Relaxed structures: P63/mmc NiAs(10-11) on Pnma CaSnO3(010)

3 cells of NiAs(10-11) on 2 of CaSnO3(010), with [01-1-1] along [101]; the film is strained by +2.2% and −3.5% in the plane and +1.0% along its normal. The learned potential PET-MAD placed the film on the substrate, for up to three pairs of terminations. DFT then relaxed up to 6 Å on each side of the interface, with the rest of the substrate held and the rest of the film rigid, and the same atoms of each slab alone.

The interface (30 As, 20 Ca, 30 Ni, 60 O and 20 Sn atoms), relaxed in r2SCAN+rVV10:
160
Lattice="5.5101 5.6828 0 -5.5101 5.6828 0 0 0 44.8" pbc="T T F"
O -2.284 2.615 6.677
O -0.472 5.455 6.679
O 5.038 5.455 6.679
O -2.284 8.298 6.677
Ca -0.125 3.196 6.867
Ca -2.627 6.036 6.867
Ca 2.883 6.036 6.867
Ca -0.126 8.879 6.867
O 1.038 1.751 8.243
O -3.792 4.591 8.244
O 1.718 4.591 8.244
O 1.038 7.433 8.243
Sn 2.738 2.852 8.634
Sn -5.492 5.694 8.635
Sn 0.018 5.694 8.635
Sn 2.738 8.534 8.634
O -1.047 3.944 9.056
O -1.706 6.785 9.056
O 3.804 6.785 9.056
O -1.047 9.626 9.056
Ca -0.071 2.531 10.623
O 2.184 3.063 10.609
Ca -2.684 5.372 10.623
Ca 2.826 5.372 10.623
O -4.939 5.904 10.61
O 0.571 5.904 10.61
Ca -0.071 8.214 10.623
O 2.184 8.746 10.609
O -1.087 3.982 12.152
O -1.668 6.824 12.152
O 3.842 6.824 12.152
O -1.087 9.665 12.152
Sn 0 0 12.578
Sn -2.755 2.841 12.578
Sn 2.755 2.841 12.578
Sn 0 5.683 12.578
O 1.087 1.7 13.003
O -3.842 4.542 13.003
O 1.668 4.542 13.003
O 1.087 7.383 13.003
O -2.185 2.624 14.549
Ca 0.077 3.147 14.549
O -0.57 5.465 14.549
O 4.94 5.465 14.549
Ca -2.832 5.989 14.549
Ca 2.678 5.989 14.549
O -2.185 8.307 14.549
Ca 0.077 8.83 14.549
O 1.087 1.7 16.095
O -3.842 4.542 16.095
O 1.668 4.542 16.095
O 1.087 7.383 16.095
Sn 0 0 16.52
Sn -2.755 2.841 16.52
Sn 2.755 2.841 16.52
Sn 0 5.683 16.52
O -1.087 3.982 16.946
O -1.668 6.824 16.946
O 3.842 6.824 16.946
O -1.087 9.665 16.946
Ca -0.077 2.535 18.492
O 2.185 3.059 18.492
Ca -2.678 5.377 18.492
Ca 2.832 5.377 18.492
O -4.94 5.9 18.492
O 0.57 5.9 18.492
Ca -0.077 8.218 18.492
O 2.185 8.742 18.492
O -1.091 3.981 20.035
O -1.658 6.828 20.014
O 3.837 6.819 20.041
O -1.08 9.658 20.061
Sn -2.758 2.847 20.453
Sn -5.506 5.681 20.457
Sn -0.004 5.684 20.455
Sn -2.748 8.51 20.47
O 1.675 4.543 20.82
O 1.085 1.698 20.855
O -3.84 4.544 20.877
O 1.094 7.382 20.882
Ca 2.685 5.992 22.326
O -2.146 2.613 22.422
Ca 0.099 3.124 22.396
O -0.587 5.482 22.426
O 4.92 5.502 22.434
Ca -2.845 5.962 22.444
Ca 0.052 8.835 22.44
O -2.182 8.242 22.461
O 1.633 4.457 23.682
O 1.175 1.592 23.867
O -3.913 4.467 23.892
O 1.163 7.335 23.882
Sn 0.127 5.656 24.344
Sn -0.023 0.046 24.394
Sn -2.735 2.859 24.35
Sn 2.69 2.884 24.427
O -0.99 9.516 24.64
O -0.924 3.912 24.759
O -1.66 6.65 24.927
O 3.801 6.803 24.956
Ni 0.026 9.001 26.148
Ni -1.799 3.757 26.521
Ni 1.802 3.588 26.741
As -1.927 5.985 26.699
As 1.614 5.751 26.832
Ni 3.586 6.963 27.086
As 0.057 11.12 27.173
Ni -3.756 7.026 27.525
As 1.819 8.599 27.506
As -1.781 8.578 27.579
As -0.1 2.686 27.656
Ni -0.058 7.086 27.672
Ni 0.141 4.817 28.543
Ni 3.661 4.973 28.633
Ni -3.689 4.931 28.737
As 3.642 7.036 29.706
As 0.007 6.783 29.937
As -3.646 6.987 29.885
Ni -1.756 8.525 30.003
Ni 1.741 8.487 29.961
Ni -0.026 2.876 30.071
As -1.831 4.446 30.126
As 1.866 4.386 30.174
As -0.014 10.084 30.192
Ni -0.021 0.764 31.315
Ni 1.896 6.461 31.349
Ni -1.83 6.473 31.395
As 0.016 2.863 32.456
As -1.821 8.546 32.456
As 1.852 8.546 32.456
Ni -1.82 4.404 32.667
Ni 1.853 4.404 32.667
Ni 0.017 10.087 32.667
As -3.658 5.949 32.874
As 0.015 5.949 32.874
As 3.688 5.949 32.874
Ni -1.819 2.359 33.953
Ni 1.855 2.359 33.953
Ni 0.018 8.041 33.953
As -1.826 4.414 35.179
As 1.848 4.414 35.179
As 0.011 10.097 35.179
Ni -3.659 6.001 35.316
Ni 0.014 6.001 35.316
Ni 3.688 6.001 35.316
As 0.016 1.875 35.45
As -1.821 7.558 35.45
As 1.853 7.558 35.45
Ni -3.663 3.936 36.664
Ni 0.011 3.936 36.664
Ni 3.684 3.936 36.664
Ni 0.006 1.746 37.735
Ni -1.831 7.428 37.735
Ni 1.843 7.428 37.735
As -3.667 6.042 37.793
As 0.006 6.042 37.793
As 3.68 6.042 37.793
As -1.83 3.229 38.159
As 1.844 3.229 38.159
As 0.007 8.911 38.159

The strained slab of P63/mmc NiAs(10-11) alone (30 As and 30 Ni atoms), relaxed in r2SCAN+rVV10:
60
Lattice="5.5101 5.6828 0 -5.5101 5.6828 0 0 0 25.6" pbc="T T F"
Ni 2.084 3.54 7.026
Ni -0.253 9.222 7.025
As -1.84 5.739 7.228
As 1.891 5.672 7.452
As 5.45 5.671 7.454
As 0.093 2.852 7.773
As 1.737 8.536 7.776
Ni -3.719 6.953 7.958
Ni 0.039 6.953 7.957
Ni 3.671 7.081 8.072
As -1.839 8.243 8.242
Ni -1.839 3.819 8.363
Ni 3.67 4.827 9.037
Ni -3.909 4.892 9.145
Ni 0.231 4.892 9.144
As -3.715 6.924 10.337
As 0.035 6.923 10.336
Ni -0.073 2.793 10.404
As 3.67 6.801 10.368
Ni 1.904 8.476 10.404
As -1.84 4.393 10.615
Ni -1.839 8.518 10.588
As 1.848 4.345 10.683
As -0.017 10.028 10.683
Ni -0.006 0.764 11.846
Ni -1.84 6.405 11.792
Ni 1.837 6.446 11.846
As -0.002 2.829 12.944
As -1.839 8.512 12.944
As 1.835 8.512 12.944
Ni -1.838 4.37 13.154
Ni 1.836 4.37 13.154
Ni -0.001 10.053 13.154
As -3.676 5.914 13.362
As -0.003 5.914 13.362
As 3.671 5.915 13.362
Ni -1.836 2.324 14.441
Ni 1.837 2.325 14.441
Ni 0 8.007 14.441
As -1.843 4.38 15.666
As 1.83 4.38 15.666
As -0.007 10.063 15.666
Ni -3.677 5.967 15.803
Ni -0.004 5.967 15.803
Ni 3.67 5.967 15.803
As -0.002 1.841 15.937
As -1.838 7.524 15.937
As 1.835 7.524 15.937
Ni -3.68 3.902 17.151
Ni -0.007 3.902 17.151
Ni 3.666 3.902 17.151
Ni -0.012 1.712 18.223
Ni -1.849 7.394 18.223
Ni 1.825 7.394 18.223
As -3.685 6.008 18.28
As -0.011 6.008 18.28
As 3.662 6.008 18.28
As -1.847 3.195 18.646
As 1.826 3.195 18.646
As -0.011 8.877 18.646

The interface (30 As, 20 Ca, 30 Ni, 60 O and 20 Sn atoms), relaxed in r2SCAN+rVV10:
160
Lattice="5.5101 5.6828 0 -5.5101 5.6828 0 0 0 44.8" pbc="T T F"
O -1.015 3.949 6.502
O -1.742 6.789 6.503
O 3.768 6.789 6.503
O -1.015 9.632 6.502
Sn -2.663 2.871 6.913
Sn -0.091 5.712 6.914
Sn 5.419 5.712 6.914
Sn -2.663 8.554 6.913
O 1.173 1.613 7.251
O -3.928 4.454 7.252
O 1.582 4.454 7.252
O 1.173 7.296 7.251
Ca 0.101 3.129 8.785
Ca -2.856 5.971 8.784
Ca 2.654 5.971 8.784
Ca 0.101 8.812 8.785
O -2.178 2.624 8.867
O -0.577 5.465 8.868
O 4.933 5.465 8.868
O -2.178 8.307 8.867
O 1.091 1.69 10.371
O -3.847 4.531 10.372
O 1.663 4.531 10.372
O 1.09 7.373 10.371
Sn 0 5.676 10.826
Sn -2.755 8.518 10.825
Sn 2.755 8.518 10.825
Sn 0 11.359 10.826
O -1.087 3.982 11.249
O -1.668 6.824 11.249
O 3.842 6.824 11.249
O -1.087 9.665 11.249
Ca -0.077 2.535 12.795
O 2.185 3.059 12.795
Ca -2.678 5.377 12.795
Ca 2.832 5.377 12.795
O -4.94 5.9 12.795
O 0.57 5.9 12.795
Ca -0.077 8.218 12.795
O 2.185 8.742 12.795
O -1.087 3.982 14.341
O -1.668 6.824 14.341
O 3.842 6.824 14.341
O -1.087 9.665 14.341
Sn 0 0 14.766
Sn -2.755 2.841 14.766
Sn 2.755 2.841 14.766
Sn 0 5.683 14.766
O 1.087 1.7 15.192
O -3.842 4.542 15.192
O 1.668 4.542 15.192
O 1.087 7.383 15.192
O -2.185 2.624 16.738
Ca 0.077 3.147 16.738
O -0.57 5.465 16.738
O 4.94 5.465 16.738
Ca -2.832 5.989 16.738
Ca 2.678 5.989 16.738
O -2.185 8.307 16.738
Ca 0.077 8.83 16.738
O 1.087 1.7 18.284
O -3.842 4.542 18.284
O 1.668 4.542 18.284
O 1.087 7.383 18.284
Sn 0 0 18.709
Sn -2.755 2.841 18.709
Sn 2.755 2.841 18.709
Sn 0 5.683 18.709
O -1.087 3.982 19.134
O -1.668 6.824 19.134
O 3.842 6.824 19.134
O -1.087 9.665 19.134
Ca -0.07 2.535 20.664
O 2.196 3.025 20.688
Ca 2.842 5.342 20.668
Ca -2.681 5.402 20.661
O -4.949 5.903 20.676
O 0.593 5.914 20.671
Ca -0.086 8.213 20.676
O 2.161 8.784 20.661
O -1.067 4.013 22.18
O 3.81 6.819 22.192
O -1.69 6.769 22.29
O -1.076 9.6 22.26
Sn -2.765 2.892 22.598
Sn 0.054 5.672 22.638
Sn 5.493 5.692 22.637
Sn -2.778 8.48 22.68
O 1.067 7.413 23.038
O 1.016 1.741 23.081
O 1.745 4.55 23.066
O -3.874 4.579 23.063
Ca 2.74 6.2 24.409
O -2.287 2.804 24.527
Ca -0.007 8.856 24.524
Ca -0.072 3.133 24.571
O -0.348 5.441 24.64
O 4.882 5.415 24.552
Ca -2.582 5.724 24.572
O -2.231 8.131 24.694
Ni 0.647 5.673 26.326
Ni 4.688 5.665 26.429
As -2.732 8.118 26.618
As 0.913 7.726 27.306
As -0.964 2.037 27.37
As 2.666 5.197 27.495
Ni 0.958 3.52 27.598
Ni -2.787 6.108 27.553
Ni -2.79 3.529 27.737
Ni -1.031 9.218 27.687
As -4.673 4.926 27.76
As -0.907 4.903 27.812
Ni -0.78 7.058 28.82
Ni 0.732 1.393 28.866
Ni 2.715 7.12 28.961
As 0.898 3.423 30.002
As -0.947 9.089 30.037
As -2.778 3.467 30.113
Ni 2.72 4.947 30.076
Ni -4.585 5.021 30.233
Ni -0.969 5.035 30.246
As -2.776 6.66 30.187
As 0.908 6.515 30.399
As 4.541 6.502 30.398
Ni -0.92 2.922 31.527
Ni 2.728 2.952 31.535
Ni 0.871 8.61 31.532
As -4.616 5.016 32.644
As -0.943 5.016 32.644
As 2.731 5.016 32.644
Ni -2.778 6.557 32.854
Ni 0.895 6.557 32.854
Ni 4.569 6.557 32.854
As 0.893 2.419 33.062
As -0.943 8.101 33.062
As 2.73 8.101 33.062
Ni -2.777 4.511 34.141
Ni 0.897 4.511 34.141
Ni -0.94 10.194 34.141
As -2.784 6.567 35.366
As 0.89 6.567 35.366
As 4.563 6.567 35.366
Ni 0.893 2.471 35.504
Ni -0.944 8.154 35.504
Ni 2.729 8.154 35.504
As -0.942 4.028 35.638
As 2.731 4.028 35.638
As 0.895 9.711 35.638
Ni -4.621 6.088 36.852
Ni -0.947 6.088 36.852
Ni 2.726 6.088 36.852
Ni -0.952 3.898 37.923
Ni 2.721 3.898 37.923
Ni 0.884 9.581 37.923
As 0.885 2.513 37.98
As -0.952 8.195 37.98
As 2.721 8.195 37.98
As -2.788 5.381 38.347
As 0.886 5.381 38.347
As 4.559 5.381 38.347

The interface (30 As, 20 Ca, 30 Ni, 60 O and 20 Sn atoms), relaxed in r2SCAN+rVV10:
160
Lattice="5.5101 5.6828 0 -5.5101 5.6828 0 0 0 44.8" pbc="T T F"
O -2.284 2.615 6.523
O -0.472 5.455 6.525
O 5.038 5.455 6.525
O -2.284 8.298 6.523
Ca -0.125 3.196 6.713
Ca -2.627 6.036 6.713
Ca 2.883 6.036 6.713
Ca -0.126 8.879 6.713
O 1.038 1.751 8.089
O -3.792 4.591 8.09
O 1.718 4.591 8.09
O 1.038 7.433 8.089
Sn 2.738 2.852 8.48
Sn -5.492 5.694 8.481
Sn 0.018 5.694 8.481
Sn 2.738 8.534 8.48
O -1.047 3.944 8.902
O -1.706 6.785 8.902
O 3.804 6.785 8.902
O -1.047 9.626 8.902
Ca -0.071 2.531 10.469
O 2.184 3.063 10.456
Ca -2.684 5.372 10.469
Ca 2.826 5.372 10.469
O -4.939 5.904 10.456
O 0.571 5.904 10.456
Ca -0.071 8.214 10.469
O 2.184 8.746 10.456
O -1.087 3.982 11.998
O -1.668 6.824 11.998
O 3.842 6.824 11.998
O -1.087 9.665 11.998
Sn 0 0 12.424
Sn -2.755 2.841 12.424
Sn 2.755 2.841 12.424
Sn 0 5.683 12.424
O 1.087 1.7 12.849
O -3.842 4.542 12.849
O 1.668 4.542 12.849
O 1.087 7.383 12.849
O -2.185 2.624 14.395
Ca 0.077 3.147 14.395
O -0.57 5.465 14.395
O 4.94 5.465 14.395
Ca -2.832 5.989 14.395
Ca 2.678 5.989 14.395
O -2.185 8.307 14.395
Ca 0.077 8.83 14.395
O 1.087 1.7 15.941
O -3.842 4.542 15.941
O 1.668 4.542 15.941
O 1.087 7.383 15.941
Sn 0 0 16.366
Sn -2.755 2.841 16.366
Sn 2.755 2.841 16.366
Sn 0 5.683 16.366
O -1.087 3.982 16.792
O -1.668 6.824 16.792
O 3.842 6.824 16.792
O -1.087 9.665 16.792
Ca -0.077 2.535 18.338
O 2.185 3.059 18.338
Ca -2.678 5.377 18.338
Ca 2.832 5.377 18.338
O -4.94 5.9 18.338
O 0.57 5.9 18.338
Ca -0.077 8.218 18.338
O 2.185 8.742 18.338
O -1.097 3.985 19.874
O -1.663 6.81 19.883
O 3.836 6.831 19.865
O -1.09 9.666 19.91
Sn -0.005 0.014 20.286
Sn -0.007 5.669 20.329
Sn -2.751 8.513 20.293
Sn 2.75 8.521 20.306
O 1.096 1.703 20.683
O -3.864 4.529 20.717
O 1.665 4.531 20.724
O 1.079 7.375 20.715
Ca -2.872 5.966 22.238
O -2.138 2.651 22.282
Ca 0.129 3.073 22.267
O -0.638 5.375 22.343
O 4.966 5.62 22.252
Ca 2.687 5.963 22.257
O -2.188 8.225 22.256
Ca 0.042 8.879 22.253
O 1.154 7.279 23.573
O 1.575 4.401 23.675
O 1.197 1.607 23.822
O -3.853 4.539 23.753
Sn -0.04 0.045 24.248
Sn 0.09 5.69 24.243
Sn 2.643 8.533 24.172
Sn -2.666 8.56 24.219
O -0.956 9.628 24.304
O 3.649 6.818 24.725
O -1.442 6.865 24.875
O -1.069 3.799 24.967
As -0.779 3.043 26.634
As 1.081 8.581 26.616
As 2.8 2.991 26.826
Ni 3.084 7 26.753
Ni -0.951 7.06 26.841
As 1.07 5.712 26.861
As 4.835 5.502 27.017
Ni 0.98 1.401 27.1
As -2.774 5.62 27.095
Ni -2.639 3.497 28.08
Ni 0.986 3.66 28.064
Ni -0.763 9.171 28.125
As -0.834 7.053 29.194
As 2.913 7.072 29.163
As 1.035 1.588 29.388
Ni -2.738 5.606 29.487
Ni 1.037 5.622 29.453
Ni 4.833 5.601 29.451
As -0.831 4.075 29.649
As 1.059 9.66 29.626
As 2.897 4.091 29.668
Ni -0.886 1.969 30.799
Ni 1.036 7.642 30.794
Ni -2.572 7.676 30.793
As -2.641 5.571 31.906
As 1.032 5.571 31.906
As 4.706 5.571 31.906
Ni -0.803 4.03 32.117
Ni 2.87 4.03 32.117
Ni 1.033 9.713 32.117
As 1.032 2.486 32.324
As -0.805 8.169 32.324
As 2.868 8.169 32.324
Ni -4.475 6.077 33.451
Ni -0.802 6.077 33.451
Ni 2.872 6.077 33.451
As -0.805 3.985 34.576
As 2.868 3.985 34.576
As 1.031 9.668 34.576
Ni 1.035 2.437 34.793
Ni -0.802 8.12 34.793
Ni 2.872 8.12 34.793
As -0.803 0.872 34.904
As -2.64 6.555 34.904
As 1.033 6.555 34.904
Ni -2.645 4.507 36.081
Ni 1.029 4.507 36.081
Ni -0.808 10.19 36.081
Ni -0.802 0.923 37.244
Ni -2.639 6.606 37.244
Ni 1.034 6.606 37.244
As 1.032 2.412 37.252
As -0.805 8.095 37.252
As 2.868 8.095 37.252
As -4.476 5.237 37.722
As -0.803 5.237 37.722
As 2.87 5.237 37.722
Ni -0.805 3.126 38.324
Ni 2.868 3.126 38.324
Ni 1.031 8.809 38.324

The strained slab of P63/mmc NiAs(10-11) alone (30 As and 30 Ni atoms), relaxed in r2SCAN+rVV10:
60
Lattice="5.5101 5.6828 0 -5.5101 5.6828 0 0 0 25.6" pbc="T T F"
As -0.813 2.747 6.935
As -2.65 8.427 6.934
As 1.023 8.429 6.935
As -2.65 5.546 7.269
As 1.024 5.546 7.269
As 4.697 5.545 7.269
Ni 1.022 1.259 7.417
Ni -0.813 6.941 7.417
Ni 2.86 6.942 7.415
Ni -2.65 3.464 8.406
Ni 1.025 3.464 8.406
Ni -0.814 9.147 8.406
As 1.025 1.428 9.684
As -0.812 7.111 9.684
As 2.861 7.109 9.682
Ni -2.649 5.54 9.755
Ni 1.023 5.539 9.755
Ni 4.699 5.54 9.755
As -0.813 3.96 9.906
As 2.861 3.961 9.906
As 1.024 9.643 9.906
Ni -0.812 1.912 11.157
Ni -2.649 7.595 11.157
Ni 1.025 7.595 11.157
As -2.647 5.513 12.238
As 1.026 5.513 12.238
As 4.699 5.513 12.238
Ni -0.81 3.972 12.449
Ni 2.864 3.972 12.449
Ni 1.027 9.655 12.449
As 1.026 2.427 12.656
As -0.811 8.11 12.656
As 2.862 8.11 12.656
Ni -4.481 6.019 13.783
Ni -0.808 6.019 13.783
Ni 2.865 6.019 13.783
As -0.812 3.927 14.909
As 2.862 3.927 14.909
As 1.025 9.609 14.909
Ni 1.029 2.379 15.125
Ni -0.808 8.061 15.125
Ni 2.865 8.061 15.125
As -2.646 6.496 15.237
As 1.027 6.496 15.237
As 4.7 6.496 15.237
Ni -2.651 4.448 16.413
Ni 1.022 4.448 16.413
Ni -0.814 10.131 16.413
Ni -0.808 0.864 17.576
As 1.025 2.353 17.585
Ni -2.645 6.547 17.576
Ni 1.028 6.547 17.576
As -0.811 8.036 17.585
As 2.862 8.036 17.585
As -4.482 5.179 18.054
As -0.809 5.179 18.054
As 2.864 5.179 18.054
Ni -0.811 3.067 18.656
Ni 2.862 3.067 18.656
Ni 1.025 8.75 18.656
